Relaxed surfaces of Te3CaLi3Cu (R3m)

Miller indices refer to the conventional cell with roughly a = 4.5 Å, c = 33.0 Å. A slab's termination, or an adsorbate's site, needn't be the most stable one. Unless it was free, the lattice is the bulk crystal's, which may come from another functional.

A (0001) slab (1 Ca, 1 Cu, 3 Li and 3 Te atoms), relaxed in r2SCAN+rVV10 with the first 2 atoms held:
8
Lattice="4.4689 0 0 -2.2344 3.8702 0 0 0 24.2121" pbc="T T F"
Te 0 0 12.093
Li 0 2.58 13.036
Li 0 0 7.599
Te 0 2.58 8.357
Ca 2.234 1.29 10.243
Li 0 0 14.85
Cu 2.234 1.29 15.842
Te 0 2.58 15.956

A (11-20) slab (5 Ca, 5 Cu, 15 Li and 15 Te atoms), relaxed in r2SCAN+rVV10:
40
Lattice="7.7403 0 0 2.5801 10.9864 0 0 0 23.9577" pbc="T T F"
Te 2.711 3.515 7.392
Te 7.618 7.2 7.372
Li 7.724 10.004 7.515
Te 2.625 10.943 7.504
Li 7.935 2.596 7.562
Ca 5.178 5.359 7.742
Li 2.328 8.254 7.707
Cu 2.298 1.096 8.146
Ca 1.292 5.357 9.609
Cu 6.526 0.724 9.694
Li 3.881 2.654 9.731
Te 6.497 3.466 9.726
Te 3.857 7.231 9.739
Li 6.504 8.13 9.691
Li 3.875 10.04 9.743
Te 6.49 10.94 9.792
Cu 2.575 0.883 11.979
Li 7.811 2.612 11.979
Te 2.601 3.558 11.979
Ca 5.189 5.347 11.979
Te 7.749 7.164 11.979
Li 2.547 8.152 11.979
Li 7.769 9.975 11.979
Te 2.597 10.943 11.979
Li 3.881 2.654 14.226
Te 6.497 3.466 14.231
Te 3.857 7.231 14.218
Li 3.875 10.04 14.215
Te 6.49 10.94 14.166
Cu 6.526 0.724 14.264
Ca 1.292 5.357 14.349
Li 6.504 8.13 14.267
Cu 2.298 1.096 15.811
Ca 5.178 5.359 16.216
Li 2.328 8.254 16.251
Li 7.935 2.596 16.396
Li 7.724 10.004 16.443
Te 2.625 10.943 16.454
Te 2.711 3.515 16.566
Te 7.618 7.2 16.585

A (0001) slab (1 Ca, 1 Cu, 3 Li and 3 Te atoms), relaxed in r2SCAN+rVV10 with the first 3 atoms held:
8
Lattice="4.4689 0 0 -2.2344 3.8702 0 0 0 24.1277" pbc="T T F"
Li 0 2.58 11.091
Te 2.234 1.29 11.979
Ca 0 0 13.825
Li 0 0 7.812
Te 0 2.58 8.395
Cu 2.234 1.29 9.333
Te 0 2.58 15.708
Li 2.234 1.29 16.471

A (10-14) slab (3 Ca, 3 Cu, 9 Li and 9 Te atoms), relaxed in r2SCAN+rVV10 with the first 8 atoms held:
24
Lattice="4.4689 0 0 0 12.1379 0 0 0 24.3472" pbc="T T F"
Li 2.234 4.029 11.013
Li 0 0.239 11.368
Te 0 5.381 11.803
Te 2.234 1.619 12.145
Ca 2.234 7.6 12.186
Te 0 9.823 12.568
Cu 0 2.953 12.943
Li 2.234 11.225 13.334
Li 0 2.447 7.739
Li 2.234 10.745 8.094
Te 2.234 3.795 8.228
Te 0 12.129 8.67
Ca 0 5.94 8.781
Te 2.234 8.14 8.976
Cu 2.234 1.391 9.475
Li 0 9.544 9.815
Li 0 5.743 14.523
Li 2.234 1.808 14.835
Te 2.234 7.08 15.389
Te 0 3.247 15.631
Cu 2.234 4.529 15.602
Ca 0 9.279 15.602
Te 2.234 11.424 16.164
Li 0 0.698 16.707

A (10-17) slab (4 Ca, 4 Cu, 12 Li and 12 Te atoms), relaxed in r2SCAN+rVV10 with the first 12 atoms held:
32
Lattice="4.4689 0 0 -2.2344 14.2214 0 0 0 26.1789" pbc="T T F"
Te 0 11.742 10.913
Cu 2.234 13.231 11.358
Li 0 2.034 12.212
Te 2.234 8.033 12.292
Ca 0 5.785 12.469
Te 2.234 3.539 12.645
Li 0 9.58 12.689
Li 0 12.67 13.49
Te 2.234 14.199 13.902
Cu 2.234 1.467 14.348
Li 2.234 4.492 15.202
Te 0 10.49 15.281
Li 0 7.714 7.658
Te 2.234 9.336 7.892
Cu 0 10.125 8.902
Te 0 5.47 9.238
Li 0 13.85 9.269
Te 0 1.069 9.585
Ca 2.234 3.297 9.571
Li 2.234 7.1 9.666
Li 2.234 10.179 10.51
Ca 2.234 8.264 15.523
Te 0 5.989 15.683
Li 2.234 12.052 15.751
Li 0 0.768 16.496
Cu 0 3.581 16.557
Te 2.234 2.371 16.906
Li 0 7.051 18.279
Ca 0 10.675 18.378
Te 2.234 12.934 18.41
Li 2.234 0.181 18.605
Te 2.234 8.518 18.689
